Relaxed surfaces of MgLi12Zn12In4Ge16 (I-43m)

Miller indices refer to the conventional cell with roughly a = 12.0 Å. A slab's termination, or an adsorbate's site, needn't be the most stable one. Unless it was free, the lattice is the bulk crystal's, which may come from another functional.

A (100) slab (32 Ge, 8 In, 24 Li, 2 Mg and 24 Zn atoms), relaxed in r2SCAN with the first 41 atoms held:
90
Lattice="11.916 0 0 0 11.916 0 0 0 24.8536" pbc="T T F"
Ge 4.645 4.645 10.005
Ge 7.271 7.271 10.005
Ge 1.499 1.499 10.169
Ge 10.417 10.417 10.169
Zn 0 0 11.627
Zn 5.958 0 11.648
Li 5.968 2.937 11.607
In 9.014 2.902 11.571
Li 8.979 5.948 11.607
Zn 0 5.958 11.648
Li 2.937 5.968 11.607
In 2.902 9.014 11.571
Li 5.948 8.979 11.607
Li 3.021 0.01 11.69
Li 0.01 3.021 11.69
In 3.056 3.056 11.726
Zn 5.958 5.958 11.669
In 8.86 8.86 11.726
Li 11.906 8.895 11.69
Li 8.895 11.906 11.69
Ge 7.457 4.459 13.128
Ge 4.459 7.457 13.128
Ge 4.645 1.336 13.315
Ge 10.603 1.313 13.291
Ge 1.336 4.645 13.315
Ge 10.58 7.271 13.315
Ge 1.313 10.603 13.291
Ge 7.271 10.58 13.315
Zn 2.979 0 14.627
Zn 8.937 0 14.627
Li 2.937 2.937 14.637
Li 8.979 2.937 14.617
Zn 0 2.979 14.627
Zn 5.958 3 14.627
Zn 3 5.958 14.627
Mg 5.958 5.958 14.627
Zn 8.916 5.958 14.627
Zn 0 8.937 14.627
Zn 5.958 8.916 14.627
Li 2.937 8.979 14.617
Li 8.979 8.979 14.637
Ge 10.916 1 6.696
Ge 1 10.916 6.696
Ge 6.827 5.089 7.86
Ge 5.089 6.827 7.86
Ge 5.024 0.781 8.027
Ge 0.781 5.024 8.027
Ge 11.135 6.892 8.027
Ge 6.892 11.135 8.027
Li 8.913 3.002 8.237
Li 3.002 8.913 8.237
Zn 9.236 0.112 8.503
Zn 11.804 2.68 8.503
Li 2.982 2.982 8.489
Li 8.934 8.934 8.489
Zn 0.112 9.236 8.503
Zn 2.68 11.804 8.503
Zn 5.952 2.985 8.773
Zn 2.985 5.952 8.773
Zn 8.931 5.964 8.773
Zn 5.964 8.931 8.773
Mg 0 0 8.872
Ge 7.323 1.238 9.854
Ge 10.678 4.593 9.854
Ge 1.238 7.323 9.854
Ge 4.593 10.678 9.854
Zn 5.958 0 14.92
Zn 0 5.958 14.92
Zn 0 0 15.506
Ge 7.446 1.487 16.293
Ge 1.629 1.629 16.315
Ge 4.391 4.391 16.296
Ge 10.429 4.47 16.293
Ge 1.487 7.446 16.293
Ge 7.525 7.525 16.296
Ge 10.287 10.287 16.315
Ge 4.47 10.429 16.293
Li 4.611 1.508 16.433
Li 1.508 4.611 16.433
Li 10.408 7.305 16.433
Li 7.305 10.408 16.433
In 7.903 4.013 17.357
Zn 5.958 5.958 17.401
In 4.013 7.903 17.357
Li 9.257 0.302 17.607
Li 11.614 2.659 17.607
Li 0.302 9.257 17.607
Li 2.659 11.614 17.607
In 3.024 3.024 18.394
In 8.892 8.892 18.394

A (111) slab (48 Ge, 12 In, 36 Li, 3 Mg and 36 Zn atoms), relaxed in r2SCAN with the first 45 atoms held:
135
Lattice="16.8518 0 0 8.4259 14.594 0 0 0 23.0382" pbc="T T F"
In 8.426 0.126 10.61
Zn 6.334 3.657 10.642
Zn 10.518 3.657 10.642
In 4.322 7.234 10.61
In 12.529 7.234 10.61
Zn 8.426 7.28 10.642
Zn 4.213 0 10.655
Zn 12.639 0 10.655
Zn 2.106 3.649 10.655
Zn 14.745 3.649 10.655
Zn 16.852 7.314 10.667
Zn 6.319 10.946 10.655
Zn 10.532 10.946 10.655
Zn 14.76 10.937 10.667
Zn 18.943 10.937 10.667
In 0 0 10.789
Ge 16.852 4.884 11.222
Ge 12.655 12.152 11.222
Ge 21.048 12.152 11.222
Ge 8.426 4.865 11.531
Ge 14.731 8.505 11.509
Ge 18.972 8.505 11.509
Ge 16.852 12.178 11.509
Ge 2.34 1.351 11.63
Ge 6.086 1.37 11.603
Ge 10.766 1.37 11.603
Ge 14.512 1.351 11.63
Ge 4.229 4.586 11.603
Ge 12.622 4.586 11.603
Ge 6.569 8.638 11.603
Ge 10.282 8.638 11.603
Ge 8.426 11.892 11.63
Li 16.852 2.475 12.332
Li 10.569 13.357 12.332
Li 23.135 13.357 12.332
Li 8.426 2.407 12.428
Li 14.709 6.034 12.369
Li 18.995 6.034 12.369
Li 6.297 6.094 12.428
Li 10.555 6.094 12.428
Li 12.58 9.721 12.369
Mg 16.852 9.729 12.374
Li 21.124 9.721 12.369
Li 14.723 13.433 12.369
Li 18.98 13.433 12.369
In 4.124 2.381 7.164
In 12.728 2.381 7.164
In 8.426 9.833 7.164
Zn 8.426 2.433 7.515
Zn 6.32 6.081 7.515
Zn 10.532 6.081 7.515
In 16.852 9.729 7.552
Zn 16.852 2.427 7.847
Ge 6.334 3.657 7.826
Ge 10.518 3.657 7.826
Zn 14.715 6.058 7.781
Zn 18.988 6.058 7.781
Ge 8.426 7.28 7.826
Zn 12.604 9.714 7.781
Zn 21.099 9.714 7.781
Zn 10.527 13.381 7.847
Zn 14.741 13.415 7.781
Zn 18.963 13.415 7.781
Zn 23.176 13.381 7.847
Ge 8.426 0.057 7.913
Ge 4.262 7.269 7.913
Ge 12.59 7.269 7.913
Ge 0 0 8.11
Ge 14.847 3.7 8.053
Ge 18.856 3.7 8.053
Ge 16.852 7.122 8.13
Ge 10.627 11.008 8.053
Ge 14.594 11.033 8.13
Ge 19.11 11.033 8.13
Ge 23.076 11.008 8.053
Ge 12.632 14.48 8.053
Ge 21.071 14.48 8.053
Mg 8.426 4.865 8.921
Li 14.72 8.499 8.856
Li 18.983 8.499 8.856
Li 16.852 12.191 8.856
Li 2.206 1.273 9.043
Li 6.225 1.318 8.969
Li 10.627 1.318 8.969
Li 14.646 1.273 9.043
Li 4.254 4.731 8.969
Li 12.598 4.731 8.969
Li 6.455 8.544 8.969
Li 10.396 8.544 8.969
Li 8.426 12.047 9.043
Ge 4.245 2.451 13.147
Ge 12.607 2.451 13.147
Ge 8.426 9.693 13.147
Zn 1.605 0.927 13.969
Zn 15.247 0.927 13.969
Zn 6.81 0.999 14.037
Zn 10.041 0.999 14.037
Zn 4.27 5.399 14.037
Zn 12.582 5.399 14.037
Zn 5.886 8.197 14.037
Zn 10.966 8.197 14.037
Zn 8.426 12.741 13.969
In 16.852 4.911 14.127
In 12.679 12.138 14.127
In 21.024 12.138 14.127
In 8.426 4.865 14.209
Zn 14.755 8.519 14.192
Zn 18.949 8.519 14.192
Zn 16.852 12.151 14.192
Ge 14.663 6.177 15.006
Ge 19.04 6.177 15.006
Ge 12.681 9.611 15.006
Ge 21.023 9.611 15.006
Ge 16.852 9.729 14.982
Ge 14.869 13.401 15.006
Ge 18.834 13.401 15.006
Li 4.24 0.305 15.108
Li 12.612 0.305 15.108
Li 2.384 3.519 15.108
Li 14.468 3.519 15.108
Li 6.57 10.77 15.108
Li 10.282 10.77 15.108
Ge 8.426 2.362 15.245
Ge 16.852 2.411 15.171
Ge 6.259 6.116 15.245
Ge 10.593 6.116 15.245
Ge 10.514 13.388 15.171
Ge 23.19 13.388 15.171
Li 6.061 3.499 15.383
Li 10.791 3.499 15.383
Li 8.426 7.595 15.383
Li 16.852 7.336 15.95
Li 14.779 10.926 15.95
Li 18.925 10.926 15.95
Mg 0 0 16.244

A (110) slab (32 Ge, 8 In, 24 Li, 2 Mg and 24 Zn atoms), relaxed in r2SCAN with the first 56 atoms held:
90
Lattice="10.3195 0 0 -3.4398 9.7294 0 0 0 31.1918" pbc="T T F"
Ge 2.287 0.019 11.383
In 5.115 0.126 11.383
Ge -0.744 2.163 11.383
Zn 1.732 2.449 11.383
Li 6.934 2.407 11.383
In -1.586 4.865 11.383
Mg 3.44 4.865 11.383
Ge 6.037 4.865 11.383
Li -0.042 7.339 11.383
Ge 2.574 7.313 11.383
Zn 5.148 7.28 11.383
Ge 6.108 8.638 13.239
Li 3.434 1.169 13.526
Zn 8.6 1.216 13.489
Li -0.042 3.627 13.526
Ge 2.574 3.641 13.503
Zn 5.148 3.657 13.475
Zn 1.732 6.072 13.475
Li 6.934 6.094 13.512
Zn -1.72 8.513 13.489
Li 3.434 8.568 13.512
Ge 6.108 1.37 13.723
Ge -0.744 6.216 13.723
In 5.115 7.234 15.486
Li 6.874 9.721 15.537
Zn 5.16 0 15.596
Ge 9.167 2.423 15.612
Ge 6.108 4.586 15.579
Zn -1.72 4.865 15.596
Ge 2.287 7.287 15.579
Ge -0.771 9.45 15.612
In 1.675 2.369 15.705
Li 3.434 4.856 15.655
Ge 6.135 1.351 17.469
Ge -0.771 6.235 17.469
Li 3.494 1.229 17.68
Zn 8.612 1.208 17.717
Zn 5.16 3.649 17.702
Li -0.006 3.704 17.68
Li 6.874 6.034 17.666
Zn 1.72 6.081 17.702
Zn -1.732 8.522 17.717
Li 3.398 8.492 17.666
Ge 6.014 8.505 17.689
Ge 2.668 3.774 17.952
Mg 0 0 19.809
Ge 2.597 0 19.809
In 5.294 0 19.809
Ge -0.866 2.448 19.809
Zn 1.708 2.415 19.809
Li 6.838 2.475 19.809
Ge 5.727 4.884 19.809
In -1.765 4.991 19.809
Ge 2.695 7.027 19.809
Li 0.054 7.271 19.809
Zn 5.172 7.314 19.809
Ge 1.004 7.031 7.2
In 3.657 5.824 7.824
Ge -0.903 6.246 8.811
Ge 5.885 1.242 8.883
Li 6.525 6.152 8.853
Ge 7.379 3.554 8.963
Li -0.218 3.738 9
Li 3.39 8.479 8.975
Ge 2.373 3.613 9.137
Zn 0.656 8.583 9.085
Zn 4.876 3.588 9.225
Li 3.4 1.369 9.316
Li 0.681 1.081 9.405
Ge 5.945 8.661 9.41
Zn 8.273 1.079 9.512
Zn 1.472 5.91 9.634
Zn -2.01 8.262 9.584
Zn 8.352 1.046 21.558
Zn 4.87 3.397 21.608
Zn 1.393 5.944 21.679
Ge 2.505 3.796 21.781
Li 4.121 5.945 21.787
Li 6.84 6.234 21.875
Zn -2.003 8.453 21.967
Zn 7.536 3.718 22.107
Ge 5.813 8.477 22.055
Li -0.05 3.614 22.217
Ge 0.5 8.419 22.229
Li 3.222 8.603 22.192
Li 3.085 1.287 22.339
Ge -0.994 6.107 22.309
Ge 5.977 1.381 22.38
In 0.217 0.96 23.367
Ge 7.884 2.166 23.992

A (211) slab (48 Ge, 12 In, 36 Li, 3 Mg and 36 Zn atoms), relaxed in r2SCAN with the first 45 atoms held:
135
Lattice="10.3195 0 0 0 16.8518 0 0 0 27.7813" pbc="T T F"
Li 6.838 6.283 12.035
Ge 9.454 6.306 12.048
Ge 9.454 10.546 12.048
Li 6.838 10.569 12.035
Zn 1.72 2.106 12.056
Li 6.874 2.129 12.111
Zn 1.708 6.334 12.064
Zn 1.708 10.518 12.064
Zn 1.72 14.745 12.056
Li 6.874 14.723 12.111
Ge 9.548 1.857 12.181
Ge 9.548 14.995 12.181
Ge 2.668 4.229 12.993
Ge 2.668 12.622 12.993
Ge 2.287 0 13.291
Zn 5.16 4.213 13.272
Li 10.314 4.154 13.264
Mg 0 8.426 13.272
Ge 2.597 8.426 13.272
In 5.294 8.426 13.272
Zn 5.16 12.639 13.272
Li 10.314 12.698 13.264
In 5.115 0 13.398
Li 3.434 2.143 14.441
Li 3.434 14.709 14.441
Zn 8.6 2.106 14.488
Li 3.494 6.297 14.501
Zn 8.612 6.334 14.48
Zn 8.612 10.518 14.48
Li 3.494 10.555 14.501
Zn 8.6 14.745 14.488
Ge 6.108 2.34 14.642
Ge 6.135 6.086 14.623
Ge 6.135 10.766 14.623
Ge 6.108 14.512 14.642
Ge 9.575 0 15.435
In 1.675 4.322 15.641
In 1.675 12.529 15.641
Zn 1.732 0 15.721
Li 6.934 0 15.679
Ge 9.167 4.229 15.695
Zn 1.708 8.426 15.687
Li 6.838 8.426 15.747
Ge 9.454 8.426 15.72
Ge 9.167 12.622 15.695
Li 3.417 1.697 7.103
Li 3.417 15.155 7.103
Ge 5.764 2.482 7.165
Ge 5.764 14.37 7.165
Zn 8.736 6.224 7.531
Zn 8.736 10.628 7.531
Zn 8.13 2.143 7.679
Zn 8.13 14.709 7.679
Mg 6.315 0 7.918
Ge 6.434 7.228 7.983
Ge 6.434 9.624 7.983
Ge 9.528 4.103 8.137
Ge 9.528 12.749 8.137
Ge 9.307 8.426 8.213
Ge 9.212 0 8.288
Li 6.878 4.5 8.341
In 1.789 8.426 8.284
Li 6.878 12.351 8.341
In 1.532 0 8.402
Li 4.126 4.178 8.547
Li 4.126 12.674 8.547
Zn 1.492 4.179 8.922
Zn 1.492 12.673 8.922
Li 10.243 2.024 9.638
Ge 2.624 6.234 9.559
Ge 2.624 10.618 9.559
Li 10.243 14.828 9.638
Zn 5.169 2.027 9.675
Ge 2.642 2.171 9.667
Li 0.029 6.349 9.673
Li 0.029 10.502 9.673
Ge 2.642 14.681 9.667
Zn 5.169 14.825 9.675
Zn 5.025 6.285 9.902
Zn 5.025 10.567 9.902
Ge 6.232 8.426 10.428
Ge 6.062 0 10.796
Zn 8.579 0 10.8
Ge 5.781 4.147 10.842
In 8.566 4.115 10.751
Li 3.449 8.426 10.838
Zn 8.74 8.426 10.79
Ge 5.781 12.704 10.842
In 8.566 12.737 10.751
Li 3.421 0 10.9
Zn 5.217 2.07 16.893
Li 10.283 2.135 16.872
Li 10.314 6.303 16.888
Li 10.314 10.549 16.888
Li 10.283 14.717 16.872
Zn 5.217 14.781 16.893
Ge 2.675 2.18 16.96
Zn 5.338 6.406 17.033
Zn 5.338 10.446 17.033
Ge 2.675 14.672 16.96
Ge 2.92 7.145 17.543
Ge 2.92 9.706 17.543
Ge 5.991 4.166 17.946
Ge 5.991 12.685 17.946
Mg 3.541 0 18.04
In 9.015 0 18.148
Zn 8.429 4.284 18.141
Li 3.309 4.628 18.069
Ge 6.448 8.426 18.127
Li 3.309 12.223 18.069
Zn 8.429 12.568 18.141
Ge 6.257 0 18.186
In 9.054 8.426 18.371
Ge 0.582 4.236 18.742
Ge 0.582 12.616 18.742
Zn 1.646 1.729 19.254
Zn 1.201 6.619 19.311
Zn 1.201 10.232 19.311
Zn 1.646 15.123 19.254
Li 7.083 2.192 19.405
Li 7.083 14.659 19.405
Li 6.716 6.197 19.5
Li 6.716 10.654 19.5
Zn 4.724 8.426 19.63
Ge 9.603 2.267 19.764
Ge 9.603 14.584 19.764
In 4.249 2.652 19.855
Ge 9.248 6.066 19.895
Ge 9.248 10.786 19.895
In 4.249 14.2 19.855
Ge 2.514 8.426 20.245
Zn 5.149 0 20.325
Ge 2.806 0 20.889
Li 0.215 0 20.952
Li 10.244 8.426 20.987
